Relaxed structures: R-3m LaCuO2(11-20) on P63mc CdS(10-10)

3 cells of LaCuO2(11-20) on 4 of CdS(10-10), with [1-100] along [0001]; the film is strained by +1.9% and −1.8% in the plane and +0.4% along its normal. The learned potential PET-MAD placed the film on the substrate, for up to three pairs of terminations. DFT then relaxed up to 6 Å on each side of the interface, with the rest of the substrate held and the rest of the film rigid, and the same atoms of each slab alone.

The strained slab of R-3m LaCuO2(11-20) alone (30 Cu, 30 La and 60 O atoms), relaxed in r2SCAN+rVV10:
120
Lattice="0 6.7608 0 -16.597 0 0 0 0 30.24" pbc="T T F"
O -12.643 0.024 6.644
La -6.062 0.271 6.629
O -16.158 0.468 6.635
O -7.11 2.283 6.645
La -0.526 2.526 6.629
O -10.627 2.717 6.635
O -1.578 4.535 6.643
La -11.587 4.778 6.629
O -5.094 4.976 6.633
Cu -14.4 0.247 6.674
Cu -8.868 2.502 6.675
Cu -3.335 4.757 6.673
La -11.648 1.394 8.313
La -6.111 3.648 8.313
La -0.582 5.902 8.313
O -5.089 1.371 8.396
Cu -3.318 1.415 8.414
O -1.546 1.445 8.383
O -16.153 3.628 8.398
Cu -14.382 3.671 8.414
O -12.61 3.698 8.382
O -10.621 5.881 8.399
Cu -8.85 5.923 8.416
O -7.078 5.949 8.384
O -16.185 0.274 10.304
Cu -14.397 0.262 10.302
O -12.609 0.255 10.315
O -10.652 2.526 10.303
Cu -8.864 2.516 10.3
O -7.075 2.51 10.313
O -5.119 4.781 10.305
Cu -3.331 4.771 10.302
O -1.543 4.763 10.314
La -6.088 0.27 10.352
La -0.556 2.523 10.352
La -11.621 4.776 10.352
La -11.622 1.395 12.234
O -5.121 1.395 12.234
Cu -3.324 1.395 12.231
O -1.528 1.396 12.233
O -16.186 3.649 12.234
Cu -14.389 3.649 12.231
O -12.593 3.65 12.233
La -6.09 3.649 12.234
O -10.653 5.902 12.234
Cu -8.857 5.903 12.231
O -7.061 5.904 12.233
La -0.558 5.902 12.234
O -16.186 0.268 14.158
Cu -14.389 0.269 14.155
O -12.593 0.27 14.157
La -6.09 0.269 14.158
O -10.653 2.522 14.158
Cu -8.857 2.522 14.155
O -7.061 2.523 14.157
La -0.558 2.522 14.158
La -11.622 4.776 14.158
O -5.121 4.775 14.158
Cu -3.324 4.776 14.155
O -1.528 4.777 14.157
La -11.622 1.395 16.082
O -5.121 1.395 16.082
Cu -3.324 1.395 16.079
O -1.528 1.396 16.081
O -16.186 3.649 16.082
Cu -14.389 3.649 16.079
O -12.593 3.65 16.081
La -6.09 3.649 16.082
O -10.653 5.902 16.082
Cu -8.857 5.903 16.079
O -7.061 5.904 16.081
La -0.558 5.902 16.082
O -16.186 0.268 18.007
Cu -14.389 0.269 18.004
O -12.593 0.27 18.005
La -6.09 0.269 18.006
O -10.653 2.522 18.007
Cu -8.857 2.522 18.004
O -7.061 2.523 18.005
La -0.558 2.522 18.006
La -11.622 4.776 18.006
O -5.121 4.775 18.007
Cu -3.324 4.776 18.004
O -1.528 4.777 18.005
La -11.62 1.395 19.885
O -5.128 1.398 19.927
Cu -3.329 1.394 19.929
O -1.53 1.392 19.924
Cu -14.394 3.648 19.929
O -12.595 3.645 19.924
La -6.087 3.649 19.885
O -16.193 3.651 19.927
O -10.66 5.905 19.927
Cu -8.861 5.901 19.929
O -7.063 5.899 19.924
La -0.555 5.903 19.885
O -16.168 0.225 21.839
Cu -14.388 0.281 21.804
O -12.608 0.329 21.843
O -10.636 2.478 21.839
Cu -8.856 2.534 21.804
O -7.076 2.583 21.843
O -5.103 4.732 21.839
Cu -3.324 4.788 21.804
O -1.544 4.836 21.843
La -6.107 0.268 21.917
La -0.574 2.522 21.917
La -11.639 4.775 21.917
Cu -3.332 1.385 23.526
Cu -14.396 3.638 23.526
Cu -8.864 5.892 23.526
O -1.568 1.15 23.582
La -11.605 1.396 23.636
O -5.098 1.614 23.579
O -12.632 3.403 23.582
La -6.073 3.65 23.636
O -16.162 3.867 23.579
O -7.1 5.657 23.582
La -0.541 5.903 23.636
O -10.63 6.121 23.579
